Relaxed structures: P63/mmc Co(0001) on P42/mnm RuO2(100)

10 cells of Co(0001) on 4 of RuO2(100), with [1-100] along [010]; the film is strained by +4.6% and +0.9% in the plane and −3.0% along its normal. The learned potential PET-MAD placed the film on the substrate, for up to three pairs of terminations. DFT then relaxed up to 6 Å on each side of the interface, with the rest of the substrate held and the rest of the film rigid, and the same atoms of each slab alone.

The strained slab of P63/mmc Co(0001) alone (Co60), relaxed in r2SCAN+rVV10:
60
Lattice="0 4.4686 0 -12.441 0 0 0 0 23.04" pbc="T T F"
Co -12.133 0.099 6.655
Co -9.644 0.099 6.655
Co -7.156 0.099 6.655
Co -4.668 0.099 6.655
Co -2.18 0.099 6.655
Co -10.889 2.333 6.655
Co -8.4 2.333 6.655
Co -5.912 2.333 6.655
Co -3.424 2.333 6.655
Co -0.936 2.333 6.655
Co -12.133 1.547 8.54
Co -9.644 1.547 8.54
Co -7.156 1.547 8.54
Co -4.668 1.547 8.54
Co -2.18 1.547 8.54
Co -10.888 3.782 8.54
Co -8.4 3.782 8.54
Co -5.912 3.782 8.54
Co -3.424 3.782 8.54
Co -0.936 3.782 8.54
Co -12.132 0.118 10.556
Co -9.644 0.118 10.556
Co -7.156 0.118 10.556
Co -4.668 0.118 10.556
Co -2.18 0.118 10.556
Co -10.888 2.352 10.556
Co -8.4 2.352 10.556
Co -5.912 2.352 10.556
Co -3.424 2.352 10.556
Co -0.935 2.352 10.556
Co -12.133 1.572 12.49
Co -9.644 1.572 12.49
Co -7.156 1.572 12.49
Co -4.668 1.572 12.49
Co -2.18 1.572 12.49
Co -10.888 3.807 12.49
Co -8.4 3.807 12.49
Co -5.912 3.807 12.49
Co -3.424 3.807 12.49
Co -0.936 3.807 12.49
Co -12.133 0.083 14.431
Co -9.644 0.083 14.431
Co -7.156 0.083 14.431
Co -4.668 0.083 14.431
Co -2.18 0.083 14.431
Co -10.888 2.317 14.431
Co -8.4 2.317 14.431
Co -5.912 2.317 14.431
Co -3.424 2.317 14.431
Co -0.936 2.317 14.431
Co -12.133 1.572 16.372
Co -9.644 1.572 16.372
Co -7.156 1.572 16.372
Co -4.668 1.572 16.372
Co -2.18 1.572 16.372
Co -10.888 3.807 16.372
Co -8.4 3.807 16.372
Co -5.912 3.807 16.372
Co -3.424 3.807 16.372
Co -0.936 3.807 16.372
